Relaxed point defects in ZrPd3 (Pm-3m)

Each is one defect in a periodic cell, named by the atoms that it adds and removes. Nearby atoms may have rearranged, and its site needn't be the most stable one. Unless it was free, the lattice is the bulk crystal's, which may come from another functional.

One Pd vacancy (Pd35Zr12), relaxed in r2SCAN:
47
Lattice="3.9983 7.9966 3.9983 3.9983 3.9983 -7.9966 -7.9966 3.9983 3.9983" pbc="T T T"
Zr 3.998 4.048 -7.946
Pd 2.01 4.001 -5.999
Pd 0.013 5.997 -5.999
Pd 5.986 7.994 -5.996
Pd 1.999 2.004 -4.001
Pd -1.997 6.003 -3.996
Pd 2.01 5.996 -4.004
Zr 3.998 7.947 -4.049
Zr 0 7.997 -3.998
Pd 5.997 9.996 -3.998
Pd 0 1.999 -1.987
Pd -1.997 3.998 -1.993
Pd 1.999 3.998 -1.999
Pd -3.998 6.009 -1.999
Pd 0.001 5.982 -1.985
Pd 3.998 5.998 -2.011
Pd -2.01 8.001 -1.998
Pd 1.998 7.993 -2.005
Pd -0.013 9.997 -1.998
Pd 3.996 9.98 -2.012
Pd 1.999 11.995 -1.999
Zr -3.999 8.045 -0.05
Pd -1.985 1.999 0.008
Zr -4.002 4.005 -0.001
Pd -1.999 5.997 0
Pd 2 5.992 0.002
Zr 0.003 7.99 0.001
Zr 3.998 7.997 0
Pd -2.013 9.996 -0.008
Pd 1.999 9.994 -0.001
Zr 0.002 12.002 0.003
Zr 3.997 11.991 0
Zr 0.001 3.95 0.05
Pd -5.996 4.002 2.005
Pd -1.988 3.994 1.998
Pd -3.999 6.013 1.985
Pd 0 5.986 1.999
Pd -2.001 7.997 1.993
Pd 2.001 7.997 2.006
Pd 0 9.996 1.999
Pd -2.001 11.995 1.993
Pd -6.009 5.999 4.004
Pd -2.001 5.992 3.996
Zr -3.997 8.001 3.998
Zr -0.002 7.99 3.995
Pd -1.999 9.998 4
Pd -3.996 10.011 6.01
